Relaxed point defects in VCu3S2Se2 (Cmm2)

Each is one defect in a periodic cell, named by the atoms that it adds and removes. Nearby atoms may have rearranged, and its site needn't be the most stable one. Unless it was free, the lattice is the bulk crystal's, which may come from another functional.

S in place of one V atom (Cu18S13Se12V5, charge -1), loosely relaxed in r2SCAN:
48
Lattice="7.8862 0 5.4743 7.8862 0 -5.4743 -3.9431 11.4232 0" pbc="T T T"
Cu 5.89 5.751 -5.417
S 5.691 3.881 -4.152
S 6.1 7.649 -4.193
S 6.187 0.01 -4.147
S 10.097 0.007 -3.908
Cu 8.085 0.003 -3.005
Cu 3.888 3.798 -2.764
Cu 7.893 7.589 -2.791
Se 7.89 1.918 -1.427
Se 3.954 9.502 -1.433
Se 3.927 1.874 -1.316
Se 11.808 1.941 -1.331
Se -0.026 5.662 -1.331
Se 3.912 5.736 -1.338
Se 7.859 5.665 -1.348
Se 11.807 5.78 -1.347
Se -0.006 9.536 -1.321
Se 7.886 9.489 -1.326
V 3.956 11.419 -0.111
Cu 5.946 1.913 0.017
Cu 9.814 1.947 0.022
V 3.93 3.799 -0.004
V 11.796 3.859 0.006
Cu 5.885 5.708 0.048
Cu 9.83 5.717 0.043
V -0.003 7.613 -0.006
V 7.85 7.576 0.016
Cu 2.014 9.485 0.009
Cu 5.878 9.48 0.015
Cu 13.719 2.021 0.116
Cu 1.949 5.685 0.074
Cu 9.801 9.404 0.124
Cu 1.991 1.741 0.22
Cu -1.937 9.695 0.22
S 2.179 11.412 1.206
S 5.776 11.421 1.181
S 2.15 3.783 1.289
S 5.743 3.803 1.27
S 9.988 3.824 1.281
S 1.805 7.605 1.273
S 6.039 7.605 1.287
S 9.632 7.557 1.336
Cu 7.951 0.004 2.535
Cu 3.948 3.846 2.687
Cu 7.824 7.603 2.719
Se 8.026 1.964 4.206
Se 4.09 9.474 4.219
S 6.845 0.004 4.665

S in place of one V atom (Cu18S13Se12V5, charge -3), loosely relaxed in r2SCAN:
48
Lattice="7.8862 0 5.4743 7.8862 0 -5.4743 -3.9431 11.4232 0" pbc="T T T"
Cu 5.942 5.705 -5.387
S 5.758 3.802 -4.165
S 6.095 7.642 -4.204
S 5.97 11.419 -4.029
S 1.783 11.41 -3.875
Cu 7.866 0.003 -3.123
Cu 3.952 3.804 -2.776
Cu 7.884 7.61 -2.789
Se 7.899 1.873 -1.415
Se 3.957 9.557 -1.414
Se 3.914 1.891 -1.309
Se 11.831 1.905 -1.319
Se 0.01 5.683 -1.347
Se 7.899 5.676 -1.348
Se 11.861 5.739 -1.327
Se 3.952 5.752 -1.348
Se -0.038 9.538 -1.305
Se 7.895 9.52 -1.324
V 7.891 0.002 -0.023
Cu 5.942 1.905 0.019
Cu 9.838 1.924 0.041
V 3.953 3.812 -0.003
V 11.851 3.803 0.008
V 0.006 7.617 -0.002
V 7.901 7.613 -0.008
Cu 1.998 9.507 0.016
Cu 5.9 9.519 0.039
Cu 1.897 1.814 0.114
Cu 1.984 5.703 0.069
Cu 5.927 5.709 0.052
Cu 9.872 5.719 0.053
Cu -2.077 9.607 0.11
Cu 13.854 1.846 0.175
Cu 9.934 9.564 0.155
S 2.152 11.419 1.245
S 9.692 0.007 1.28
S 2.161 3.782 1.269
S 5.76 3.8 1.278
S 10.035 3.819 1.284
S 1.814 7.616 1.28
S 6.095 7.617 1.275
S 9.692 7.619 1.289
Cu 7.923 0.001 2.702
Cu 3.949 3.814 2.69
Cu 7.894 7.635 2.693
Se 7.951 2.226 4.013
Se 3.993 9.198 3.996
S 7.043 0.013 4.765

S in place of one V atom (Cu18S13Se12V5, charge -2, atomic moments summing to 0.8 μB), loosely relaxed in r2SCAN:
48
Lattice="7.8862 0 5.4743 7.8862 0 -5.4743 -3.9431 11.4232 0" pbc="T T T"
Cu 5.931 5.708 -5.404
S 5.744 3.82 -4.168
S 6.101 7.626 -4.198
S 9.836 0.013 -4.074
S 1.86 11.42 -3.89
Cu 7.883 0.004 -3.022
Cu 3.941 3.809 -2.781
Cu 7.894 7.601 -2.79
Se 7.9 1.9 -1.4
Se 3.947 5.747 -1.35
Se 7.89 5.67 -1.352
Se 3.963 9.526 -1.402
Se 3.931 1.893 -1.322
Se 11.838 1.911 -1.318
Se 0.002 5.676 -1.347
Se 11.849 5.75 -1.338
Se -0.013 9.528 -1.319
Se 7.903 9.51 -1.321
V 7.898 0 -0.044
Cu 5.944 1.911 0.021
Cu 9.842 1.929 0.04
V 3.949 3.81 -0.007
V 11.838 3.82 0.002
Cu 5.919 5.705 0.048
Cu 9.863 5.718 0.043
V 0.005 7.611 -0.007
V 7.891 7.599 -0.007
Cu 2.007 9.494 0.016
Cu 5.906 9.512 0.043
Cu 1.931 1.825 0.123
Cu 1.979 5.703 0.056
Cu -2.01 9.613 0.145
Cu 13.802 1.877 0.18
Cu 9.88 9.543 0.169
S 2.163 11.416 1.227
S 9.698 0.007 1.259
S 2.161 3.798 1.275
S 5.755 3.801 1.277
S 10.028 3.822 1.28
S 1.813 7.608 1.276
S 6.086 7.609 1.274
S 9.682 7.602 1.293
Cu 7.923 -0.001 2.657
Cu 3.955 3.82 2.691
Cu 7.882 7.616 2.691
Se 7.984 2.159 4.054
Se 4.042 9.277 4.073
S 6.983 0.02 4.721

Se in place of one Cu atom (Cu17S12Se13V6, charge +1), loosely relaxed in r2SCAN:
48
Lattice="7.8862 0 5.4743 7.8862 0 -5.4743 -3.9431 11.4232 0" pbc="T T T"
S 5.734 3.737 -4.226
S 6.105 7.477 -4.22
S 5.541 10.653 -3.823
Cu 3.932 3.847 -2.809
Cu 7.882 7.639 -2.8
Cu 3.71 11.372 -2.725
Se 7.859 1.931 -1.387
Se 11.76 1.945 -1.424
Se 0.072 5.696 -1.392
Se 7.953 5.733 -1.359
Se 4.029 5.819 -1.408
Se 7.886 9.58 -1.359
Se 3.941 1.977 -1.312
Se 3.865 9.475 -1.266
Se -0.052 9.551 -1.338
Cu 13.75 1.89 -0.08
Cu -2.087 9.262 -0.089
V 7.856 0.031 -0.001
V 0.05 0.082 -0.03
Cu 9.825 1.948 0.037
Cu 5.908 1.966 0.026
V 11.822 3.829 -0.031
V 4.028 3.935 -0.027
Cu -1.886 5.607 0.014
Cu 2.044 5.807 -0.022
Cu 5.985 5.781 0.004
V 0.019 7.6 -0.024
V 7.918 7.666 -0.018
Cu 5.907 9.562 0.043
Cu 9.882 9.568 0.019
Cu 9.898 5.78 0.064
Cu 1.887 9.576 0.096
Se 2.114 1.148 0.769
S 13.935 0.052 1.192
S 5.83 3.89 1.246
S 9.655 0.049 1.266
S 6.05 0.072 1.27
S 10.032 3.859 1.262
S 2.278 4 1.263
S 1.797 7.655 1.279
S 6.113 7.656 1.258
S 9.709 7.682 1.276
Cu 7.83 0.087 2.67
Cu 4.037 3.918 2.662
Cu 7.896 7.643 2.671
Se 7.793 1.984 4.036
Se 3.891 9.561 4.04
Se 3.995 5.784 4.152

Se in place of one V atom (Cu18S12Se13V5, charge -1), loosely relaxed in r2SCAN:
48
Lattice="7.8862 0 5.4743 7.8862 0 -5.4743 -3.9431 11.4232 0" pbc="T T T"
Cu 5.914 5.71 -5.414
S 5.746 3.784 -4.21
S 6.081 7.637 -4.212
S 9.972 0.013 -3.971
S 1.849 11.409 -3.968
Cu 7.886 -0.001 -2.927
Cu 3.955 3.791 -2.794
Cu 7.872 7.627 -2.793
Se 7.884 1.9 -1.362
Se -0.007 5.705 -1.356
Se 3.941 5.728 -1.354
Se 7.885 5.69 -1.354
Se 11.833 5.714 -1.357
Se 3.941 9.521 -1.362
Se 3.913 1.874 -1.331
Se 11.841 1.866 -1.331
Se 7.91 9.545 -1.331
Se -0.018 9.554 -1.332
V 7.886 -0.001 -0.002
Cu 5.911 1.887 0.045
V 3.934 3.8 -0.015
V 11.838 3.791 -0.014
Cu 1.965 5.703 0.049
Cu 5.913 5.711 0.047
Cu 9.862 5.716 0.049
V -0.008 7.629 -0.013
V 7.896 7.62 -0.015
Cu 1.972 9.528 0.05
Cu 5.915 9.533 0.046
Cu 1.872 1.83 0.059
Cu 13.874 1.8 0.069
Cu 9.854 1.894 0.051
Cu -2.05 9.622 0.069
Cu 9.95 9.594 0.065
S 6.105 -0.001 1.3
S 2.138 3.789 1.263
S 5.733 3.799 1.268
S 10.037 3.807 1.271
S 1.789 7.614 1.271
S 6.093 7.622 1.268
S 9.689 7.629 1.266
S 5.723 11.422 1.301
Cu 3.933 3.778 2.679
Cu 7.893 7.64 2.679
Cu 3.942 11.421 2.797
Se 7.872 2.182 3.956
Se 3.949 9.237 3.956
Se 3.935 11.418 5.448

Se in place of one V atom (Cu18S12Se13V5, charge -3), relaxed in r2SCAN:
48
Lattice="7.8862 0 5.4743 7.8862 0 -5.4743 -3.9431 11.4232 0" pbc="T T T"
Cu 5.944 5.69 -5.403
S 5.733 3.767 -4.187
S 6.1 7.617 -4.192
S 6.018 11.42 -3.972
S 1.7 11.215 -3.696
Cu 3.916 11.348 -3.2
Cu 3.946 3.814 -2.781
Cu 7.899 7.616 -2.786
Se 7.9 1.826 -1.473
Se 7.901 5.676 -1.36
Se 3.975 9.523 -1.419
Se 4.011 1.904 -1.303
Se 11.782 1.901 -1.32
Se 0.021 5.667 -1.338
Se 3.978 5.752 -1.343
Se -0.037 9.516 -1.288
Se 7.956 9.522 -1.312
V 3.97 11.401 -0.052
Cu 6.014 1.927 0.024
Cu 9.795 1.948 0.008
V 4.011 3.817 0.009
V 11.825 3.827 -0.01
Cu 9.873 5.726 0.039
V 0.01 7.6 0.008
V 7.916 7.607 -0.002
Cu 2.014 9.489 0.015
Cu 5.933 9.505 0.008
Cu 2.055 1.774 0.125
Cu 2.006 5.687 0.069
Cu 5.952 5.712 0.065
Cu -2.035 9.611 0.161
Cu 9.927 9.574 0.214
Cu 13.207 1.646 0.615
S 2.187 11.416 1.236
S 5.792 11.418 1.216
S 2.207 3.761 1.268
S 5.812 3.81 1.304
S 10.018 3.83 1.273
S 1.824 7.602 1.281
S 6.103 7.622 1.274
S 9.697 7.59 1.301
Cu 7.977 0.004 2.641
Cu 3.991 3.834 2.7
Cu 7.894 7.612 2.702
Se 8.298 2.235 3.795
Se 3.976 5.77 4.133
Se 3.953 9.378 4.118
Se 7.097 0.419 4.816

Se in place of one V atom (Cu18S12Se13V5, charge -5), loosely relaxed in r2SCAN:
48
Lattice="7.8862 0 5.4743 7.8862 0 -5.4743 -3.9431 11.4232 0" pbc="T T T"
Cu 5.935 5.688 -5.305
S 5.787 3.719 -4.153
S 6.073 7.616 -4.117
S 6.071 11.273 -3.868
S 1.761 11.205 -3.823
Cu 3.92 11.245 -3.426
Cu 3.949 3.767 -2.799
Cu 7.882 7.611 -2.713
Se 7.917 1.765 -1.384
Se 3.861 5.756 -1.416
Se 3.912 1.842 -1.323
Se 11.911 1.808 -1.318
Se 7.892 5.641 -1.339
Se -0.082 9.529 -1.255
Se 3.947 9.568 -1.334
Se 0.011 5.72 -1.249
Se 7.957 9.503 -1.236
V 3.887 3.81 -0.055
Cu 9.899 1.815 0.033
Cu 5.939 1.875 0.015
V 11.92 3.736 -0.023
Cu 9.901 5.678 0.048
Cu 5.842 5.78 -0.049
V 7.903 7.565 0.042
Cu 1.979 5.727 0.134
V -0.009 7.65 0.088
Cu 1.968 9.533 0.066
Cu 5.918 9.494 0.084
V 3.955 11.4 0.097
Cu -2.202 9.581 0.167
Cu 10.053 9.559 0.161
Cu 2.151 1.714 0.342
Cu 13.694 1.634 0.388
S 5.683 3.864 1.144
S 10.092 3.754 1.219
S 2.134 3.771 1.306
S 1.816 7.639 1.347
S 6.086 7.59 1.316
S 9.687 7.566 1.311
S 2.158 11.404 1.364
S 5.749 11.373 1.38
Cu 3.96 3.766 2.675
Cu 7.901 7.614 2.75
Cu 3.958 11.115 2.832
Se 7.472 2.924 2.986
Se 4.014 5.693 4.143
Se 3.93 9.083 4.091
Se 7.954 1.382 4.636

Se in place of one V atom (Cu18S12Se13V5, charge -2, atomic moments summing to 0.8 μB), loosely relaxed in r2SCAN:
48
Lattice="7.8862 0 5.4743 7.8862 0 -5.4743 -3.9431 11.4232 0" pbc="T T T"
Cu 5.938 5.688 -5.412
S 5.722 3.777 -4.178
S 6.106 7.598 -4.186
S 9.888 0.002 -4.009
S 1.775 11.222 -3.703
Cu 3.943 11.401 -3.047
Cu 3.932 3.811 -2.778
Cu 7.914 7.592 -2.791
Se 7.915 1.884 -1.444
Se 7.896 5.661 -1.361
Se 3.977 9.494 -1.431
Se 4.016 1.899 -1.307
Se 11.795 1.902 -1.309
Se 0.011 5.667 -1.344
Se 3.964 5.741 -1.341
Se -0.021 9.511 -1.302
Se 7.95 9.511 -1.339
V 3.986 11.4 -0.093
Cu 6.014 1.933 0.022
Cu 9.815 1.949 0.03
V 3.999 3.811 0.01
V 11.821 3.834 -0.007
Cu 9.868 5.724 0.033
V 0.008 7.596 0
V 7.905 7.594 -0.015
Cu 2.025 9.477 -0.003
Cu 5.934 9.484 -0.023
Cu 1.993 5.683 0.06
Cu 5.938 5.705 0.054
Cu 2.081 1.787 0.171
Cu -1.965 9.599 0.197
Cu 9.847 9.562 0.205
Cu 13.164 1.652 0.679
S 2.203 11.407 1.194
S 5.802 11.396 1.181
S 2.203 3.78 1.285
S 5.804 3.809 1.3
S 10.015 3.839 1.277
S 1.826 7.598 1.269
S 6.095 7.615 1.262
S 9.684 7.587 1.291
Cu 7.983 0.005 2.572
Cu 3.999 3.835 2.708
Cu 7.883 7.606 2.691
Se 8.344 2.18 3.837
Se 3.971 5.774 4.133
Se 3.993 9.502 4.212
Se 7.027 0.418 4.73

Se in place of one V atom (Cu18S12Se13V5, charge -4, atomic moments summing to 0.8 μB), loosely relaxed in r2SCAN:
48
Lattice="7.8862 0 5.4743 7.8862 0 -5.4743 -3.9431 11.4232 0" pbc="T T T"
Cu 5.934 5.675 -5.339
S 6.059 7.615 -4.179
S 5.729 3.752 -4.123
S 1.762 11.202 -3.78
S 6.102 11.21 -3.788
Cu 3.932 11.247 -3.343
Cu 3.884 3.763 -2.782
Cu 7.851 7.609 -2.759
Se 7.875 1.758 -1.414
Se 7.886 5.647 -1.363
Se 3.874 5.727 -1.368
Se 3.853 1.835 -1.303
Se 11.908 1.829 -1.311
Se -0.005 5.682 -1.302
Se -0.069 9.506 -1.285
Se 3.942 9.529 -1.347
Se 7.956 9.505 -1.275
Cu 5.893 1.837 -0.004
Cu 9.863 1.846 -0.019
V 3.886 3.788 -0.027
V 11.887 3.775 -0.026
Cu 5.875 5.716 -0.007
Cu 9.896 5.721 0.01
V -0.022 7.616 0.038
V 7.907 7.579 0.003
Cu 1.968 9.5 0.047
Cu 5.921 9.493 0.048
Cu 1.949 5.69 0.12
Cu -2.148 9.597 0.137
Cu 10.04 9.603 0.144
V 3.948 11.383 0.06
Cu 2.197 1.677 0.482
Cu 13.562 1.663 0.485
S 5.712 3.796 1.183
S 10.059 3.795 1.182
S 2.158 3.768 1.343
S 1.79 7.611 1.318
S 6.093 7.587 1.28
S 9.699 7.599 1.27
S 2.139 11.383 1.322
S 5.765 11.385 1.309
Cu 4.002 3.773 2.691
Cu 7.903 7.601 2.703
Cu 7.904 0.041 2.861
Se 7.891 2.597 2.999
Se 3.939 9.335 4.035
Se 4.015 5.724 4.121
Se 7.881 1.359 4.933

Cu in place of one S atom (Cu19S11Se12V6, charge -1, atomic moments summing to 1.7 μB), loosely relaxed in r2SCAN:
48
Lattice="7.8862 0 5.4743 7.8862 0 -5.4743 -3.9431 11.4232 0" pbc="T T T"
Cu 5.943 5.705 -5.411
S 6.053 -0.001 -4.176
S 5.749 3.796 -4.198
S 6.115 7.616 -4.186
Cu 9.93 0.008 -3.969
Cu 3.955 3.788 -2.787
Cu 7.913 7.605 -2.789
Cu 7.818 0.001 -2.742
Se 7.908 1.926 -1.359
Se 3.965 9.503 -1.354
Se 3.952 1.875 -1.312
Se 11.842 1.882 -1.344
Se 0.021 5.69 -1.349
Se 3.959 5.727 -1.349
Se 7.903 5.683 -1.342
Se 11.852 5.748 -1.329
Se 7.903 9.539 -1.35
Se 0 9.553 -1.321
V 7.902 0.003 -0.007
Cu 9.867 1.905 0.049
Cu 1.978 1.962 0.037
V 3.976 3.811 0.01
V 11.841 3.809 -0.009
V 0.024 7.612 -0.006
V 7.899 7.616 -0.013
Cu -1.96 9.474 0.046
V -3.876 11.42 0.019
Cu 5.942 1.915 0.06
Cu 13.818 1.902 0.05
Cu 1.993 5.699 0.058
Cu 5.931 5.712 0.051
Cu 9.872 5.714 0.061
Cu 1.988 9.521 0.05
Cu 5.931 9.525 0.053
Cu 9.871 9.516 0.053
S 6.108 0.003 1.278
S 9.694 0.002 1.28
S 2.181 3.806 1.299
S 5.778 3.816 1.294
S 10.042 3.807 1.278
S 1.827 7.61 1.275
S 6.1 7.619 1.271
S 9.689 7.621 1.277
Cu 3.979 3.824 2.703
Cu 7.892 7.629 2.685
Cu 3.954 11.419 2.683
Se 7.901 1.978 4.088
Se 3.956 9.439 4.091

Cu in place of one Se atom (Cu19S12Se11V6, charge +1), relaxed in r2SCAN:
48
Lattice="7.8862 0 5.4743 7.8862 0 -5.4743 -3.9431 11.4232 0" pbc="T T T"
Cu 5.908 5.739 -5.428
S 6.09 0.036 -4.193
S 9.667 0.042 -4.183
S 5.735 3.832 -4.211
S 6.084 7.641 -4.205
Cu 7.875 0.033 -2.803
Cu 3.938 3.829 -2.807
Cu 7.888 7.602 -2.804
Se 3.943 1.895 -1.367
Se 11.821 1.895 -1.371
Se -0.014 5.714 -1.36
Se 7.894 5.659 -1.376
Se 3.933 5.756 -1.37
Se 7.896 9.535 -1.367
Se -0.019 9.573 -1.367
Cu 7.891 2.028 -1.28
Se 3.942 9.534 -1.35
Cu 1.965 1.931 0.041
Cu 13.798 1.929 0.041
V 3.935 3.837 -0.032
V 11.828 3.835 -0.031
Cu 1.962 5.731 0.034
Cu 5.916 5.718 0.009
Cu 9.86 5.721 0.035
V -0.011 7.64 -0.026
V 7.893 7.603 -0.029
Cu 1.94 9.531 0.023
Cu 5.941 9.508 0.036
V 3.944 11.38 0.012
Cu 5.798 1.903 0.118
Cu 9.983 1.896 0.129
Cu 9.856 9.537 0.051
Cu -1.979 9.553 0.058
S 6.108 0.001 1.257
S 2.142 3.835 1.261
S 5.745 3.826 1.253
S 10.02 3.819 1.261
S 1.79 7.632 1.255
S 6.091 7.606 1.25
S 9.679 7.623 1.263
S 5.725 11.415 1.256
Cu 7.888 0.016 2.692
Cu 3.941 3.836 2.666
Cu 7.878 7.638 2.67
Se 7.883 1.952 4.11
Se 3.943 5.758 4.111
Se 3.939 9.524 4.128
V 7.882 0.031 5.454

Cu in place of one Se atom (Cu19S12Se11V6, charge -1, atomic moments summing to 1.7 μB), loosely relaxed in r2SCAN:
48
Lattice="7.8862 0 5.4743 7.8862 0 -5.4743 -3.9431 11.4232 0" pbc="T T T"
Cu 5.903 5.736 -5.434
S 6.091 0.036 -4.186
S 9.667 0.043 -4.176
S 5.731 3.83 -4.207
S 6.086 7.634 -4.201
Cu 7.875 0.072 -2.788
Cu 3.926 3.829 -2.804
Cu 7.89 7.599 -2.802
Se 3.951 1.903 -1.36
Se 11.811 1.901 -1.362
Cu 7.892 2.094 -1.371
Se -0.01 5.702 -1.358
Se 7.891 5.657 -1.366
Se 3.936 5.758 -1.357
Se 3.936 9.464 -1.409
Se 7.881 9.528 -1.355
Se -0.004 9.557 -1.348
V 7.889 0.039 -0.047
Cu 1.966 1.924 0.042
Cu 13.791 1.922 0.044
V 3.942 3.825 -0.025
V 11.821 3.827 -0.028
Cu 1.964 5.725 0.045
Cu 5.915 5.717 0.035
Cu 9.86 5.724 0.043
V -0.004 7.632 -0.021
V 7.89 7.605 -0.025
Cu 1.97 9.53 0.04
Cu 5.907 9.519 0.041
Cu 5.874 1.91 0.069
Cu 9.901 1.908 0.079
Cu 9.85 9.544 0.052
Cu -1.971 9.552 0.069
S 5.749 3.811 1.247
S 10.017 3.816 1.249
S 6.049 0.004 1.305
S 2.143 3.826 1.27
S 1.791 7.629 1.257
S 6.093 7.62 1.251
S 9.683 7.628 1.268
S 5.788 11.417 1.302
Cu 7.891 0.001 2.676
Cu 3.952 3.825 2.669
Cu 7.878 7.632 2.673
Se 7.879 1.932 4.111
Se 3.94 5.758 4.108
Se 3.944 9.521 4.137
V 7.884 0.021 5.466

Cu in place of one V atom (Cu19S12Se12V5, charge -4), loosely relaxed in r2SCAN:
48
Lattice="7.8862 0 5.4743 7.8862 0 -5.4743 -3.9431 11.4232 0" pbc="T T T"
Cu 5.914 5.709 -5.4
S 5.752 3.776 -4.213
S 6.075 7.644 -4.216
S 9.89 0.016 -4.038
S 1.933 11.406 -4.044
Cu 7.883 -0.001 -2.941
Cu 3.967 3.795 -2.788
Cu 7.862 7.623 -2.788
Se 7.886 1.89 -1.371
Se -0.007 5.681 -1.353
Se 3.942 5.746 -1.36
Se 7.884 5.673 -1.36
Se 11.834 5.737 -1.353
Se 3.935 9.531 -1.372
Se 3.907 1.881 -1.317
Se 11.851 1.87 -1.326
Se -0.036 9.546 -1.32
Se 7.915 9.54 -1.32
Cu 5.913 1.889 0.045
Cu 9.858 1.891 0.049
V 3.933 3.807 -0.013
V 11.842 3.79 -0.016
Cu 5.914 5.712 0.048
V -0.01 7.625 -0.014
V 7.9 7.615 -0.015
Cu 1.966 9.53 0.048
Cu 5.912 9.531 0.045
V 3.943 11.422 0.007
Cu 1.848 1.829 0.057
Cu 13.894 1.81 0.071
Cu 1.967 5.706 0.059
Cu 9.861 5.714 0.059
Cu -2.081 9.612 0.082
Cu 9.973 9.591 0.055
S 2.134 3.773 1.25
S 6.107 -0.001 1.306
S 5.738 3.8 1.275
S 10.035 3.803 1.28
S 1.795 7.616 1.282
S 6.09 7.621 1.274
S 9.693 7.644 1.255
S 5.722 11.42 1.307
Cu 3.924 3.792 2.68
Cu 7.903 7.627 2.681
Cu 7.885 0 2.794
Se 7.87 2.119 3.997
Se 3.955 9.304 3.996
Cu 7.883 0.001 5.438

V in place of one S atom (Cu18S11Se12V7, charge +1, atomic moments summing to 3.3 μB), loosely relaxed in r2SCAN:
48
Lattice="7.8862 0 5.4743 7.8862 0 -5.4743 -3.9431 11.4232 0" pbc="T T T"
V 7.834 0.003 -5.393
Cu 5.889 5.837 -5.429
S 5.74 3.885 -4.232
S 6.168 7.8 -4.243
V 5.157 11.404 -2.984
Cu 3.911 3.743 -2.862
Cu 7.988 7.635 -2.88
Cu 6.313 0.001 -2.065
Se 8.03 1.84 -1.5
Se 7.901 5.688 -1.468
Se 4.062 9.558 -1.505
Se 3.963 1.781 -1.416
Se 11.938 1.894 -1.424
Se 3.914 5.656 -1.406
Se 0.015 9.617 -1.422
Se 7.957 9.552 -1.433
Cu 5.962 1.798 -0.07
V 3.988 3.728 -0.085
V 11.87 3.838 -0.091
Cu 5.928 5.68 -0.063
Cu 9.867 5.699 -0.067
V 7.901 7.596 -0.108
V 0.048 7.676 -0.083
Cu 2.02 9.588 -0.083
Cu 9.984 1.841 -0.011
Cu 1.955 5.617 0.013
Cu 6.006 9.544 -0.013
Cu 9.867 9.495 0.04
V 4.051 11.41 0.037
Cu 13.842 1.964 0.065
Cu 2.115 1.564 0.191
Cu -1.828 9.878 0.205
S 5.814 3.75 1.147
S 1.876 7.624 1.143
S 13.807 0.011 1.233
S 2.221 3.651 1.226
S 10.045 3.79 1.155
S 6.09 7.601 1.16
S 9.67 7.574 1.21
S 2.265 11.404 1.31
S 5.858 11.404 1.289
Cu 4.038 3.816 2.6
Cu 7.855 7.64 2.608
Cu 4.052 11.42 2.731
Se 3.974 5.756 4.037
Se 7.848 5.736 4.096
Se 8.002 1.896 4.246
Se 4.051 9.534 4.249

V in place of one S atom (Cu18S11Se12V7, charge +3, atomic moments summing to 1.7 μB), loosely relaxed in r2SCAN:
48
Lattice="7.8862 0 5.4743 7.8862 0 -5.4743 -3.9431 11.4232 0" pbc="T T T"
Cu 5.908 5.733 -5.442
S 5.743 3.85 -4.197
S 6.054 7.654 -4.188
V 5.845 9.745 -2.982
Cu 3.934 3.832 -2.8
Cu 7.922 7.598 -2.799
Cu 7.57 0.018 -2.736
Se 3.965 1.897 -1.371
Se 7.953 1.939 -1.42
Se 11.871 1.919 -1.393
Se 7.886 5.703 -1.351
Se 3.949 5.756 -1.368
Se 3.908 9.452 -1.357
Se -0.006 9.601 -1.362
Se 7.876 9.614 -1.416
Se -0.008 5.756 -1.338
Cu 1.956 2.154 -0.16
Cu -2.054 9.418 -0.215
V 7.947 0.054 -0.036
Cu 9.925 1.93 -0.004
Cu 5.972 1.968 -0.019
Cu 13.793 1.977 0.03
V 3.981 3.837 -0.016
V 11.837 3.844 -0.028
Cu 1.982 5.727 0.041
Cu 5.912 5.736 0.043
Cu 9.865 5.724 0.036
V 7.868 7.617 -0.034
V 0.033 7.664 -0.022
Cu 5.918 9.542 0.065
Cu 9.877 9.507 0.054
Cu 1.893 9.599 0.115
S 9.728 0.045 1.244
S 13.906 0.032 1.181
S 6.153 0.088 1.232
S 10.035 3.82 1.247
S 9.656 7.63 1.245
S 2.166 3.838 1.272
S 5.781 3.834 1.258
S 1.816 7.64 1.254
S 6.095 7.638 1.26
Cu 7.937 0.045 2.63
Cu 3.978 3.846 2.66
Cu 7.876 7.668 2.674
Se 3.861 9.53 4.029
Se 7.881 1.937 4.115
Se 3.947 5.769 4.104
V 7.819 0.003 5.393

V in place of one S atom (Cu18S11Se12V7, charge -1, atomic moments summing to 1.7 μB), loosely relaxed in r2SCAN:
48
Lattice="7.8862 0 5.4743 7.8862 0 -5.4743 -3.9431 11.4232 0" pbc="T T T"
Cu 5.953 5.783 -5.38
V 7.898 0 -5.213
S 5.757 3.832 -4.217
S 6.188 7.733 -4.192
V 5.395 11.386 -2.99
Cu 3.943 3.737 -2.823
Cu 8.02 7.595 -2.842
Cu 6.586 -0.001 -2.254
Se 8.079 1.813 -1.54
Se 4.121 9.585 -1.527
Se 11.924 1.906 -1.44
Se 0.01 5.724 -1.354
Se 3.938 5.68 -1.4
Se 7.944 5.673 -1.413
Se 7.963 9.531 -1.424
Se -0.015 9.612 -1.358
Se 3.926 1.803 -1.34
Cu 5.985 1.82 -0.107
V 3.986 3.756 -0.052
V 11.883 3.828 -0.068
V 7.918 7.596 -0.068
V 0.053 7.669 -0.051
Cu 2.028 9.605 -0.11
Cu 9.994 1.851 0.013
Cu 13.837 1.946 0.007
Cu 5.939 5.691 -0.049
Cu 9.911 5.717 -0.002
Cu 9.88 9.484 0.022
Cu 6.037 9.554 0.034
Cu 1.998 5.673 0.054
V 4.073 11.418 0.061
Cu 2.044 1.684 0.29
Cu -1.876 9.776 0.283
S 13.67 0.008 1.2
S 5.839 3.76 1.158
S 10.068 3.787 1.194
S 6.107 7.605 1.193
S 1.898 7.663 1.17
S 6.197 0.001 1.29
S 2.242 3.737 1.284
S 9.681 7.596 1.251
S 5.861 11.42 1.336
Cu 4.085 3.856 2.637
Cu 7.87 7.66 2.661
Cu 7.948 -0.001 2.757
Se 4.019 5.774 4.099
Se 7.989 1.912 4.241
Se 4.031 9.517 4.244

V in place of one S atom (Cu18S11Se12V7, charge +2, atomic moments summing to 2.5 μB), loosely relaxed in r2SCAN:
48
Lattice="7.8862 0 5.4743 7.8862 0 -5.4743 -3.9431 11.4232 0" pbc="T T T"
Cu 5.893 5.756 -5.422
S 5.741 3.849 -4.201
S 6.055 7.707 -4.182
V 5.927 9.948 -3.06
Cu 7.698 0.052 -2.81
Cu 3.934 3.833 -2.804
Cu 7.904 7.622 -2.797
Se 3.974 1.898 -1.372
Se 7.944 1.945 -1.424
Se 11.868 1.914 -1.385
Se 7.88 5.709 -1.365
Se 3.934 5.757 -1.368
Se 3.947 9.488 -1.399
Se -0.015 9.615 -1.352
Se 7.894 9.586 -1.373
Se -0.029 5.759 -1.322
Cu -2.049 9.503 -0.165
V 7.935 0.047 -0.051
Cu 1.984 2.083 -0.125
Cu 9.905 1.93 0
Cu 5.969 1.961 -0.008
Cu 13.793 1.957 0.048
V 3.973 3.834 -0.021
V 11.837 3.84 -0.028
Cu 1.97 5.726 0.047
Cu 5.904 5.736 0.021
Cu 9.854 5.716 0.037
V 7.872 7.608 -0.017
V 0.015 7.676 -0.013
Cu 5.906 9.536 0.051
Cu 9.876 9.462 0.073
Cu 1.938 9.576 0.064
S 9.716 0.039 1.24
S 6.144 0.062 1.219
S 10.032 3.816 1.248
S 9.967 11.421 1.196
S 2.16 3.82 1.262
S 5.772 3.838 1.255
S 1.811 7.649 1.254
S 6.077 7.634 1.255
S 9.648 7.6 1.283
Cu 7.923 0.023 2.628
Cu 3.97 3.841 2.661
Cu 7.849 7.673 2.687
Se 3.852 9.494 4.026
Se 7.898 1.895 4.147
Se 3.937 5.766 4.109
V 3.841 11.367 5.384
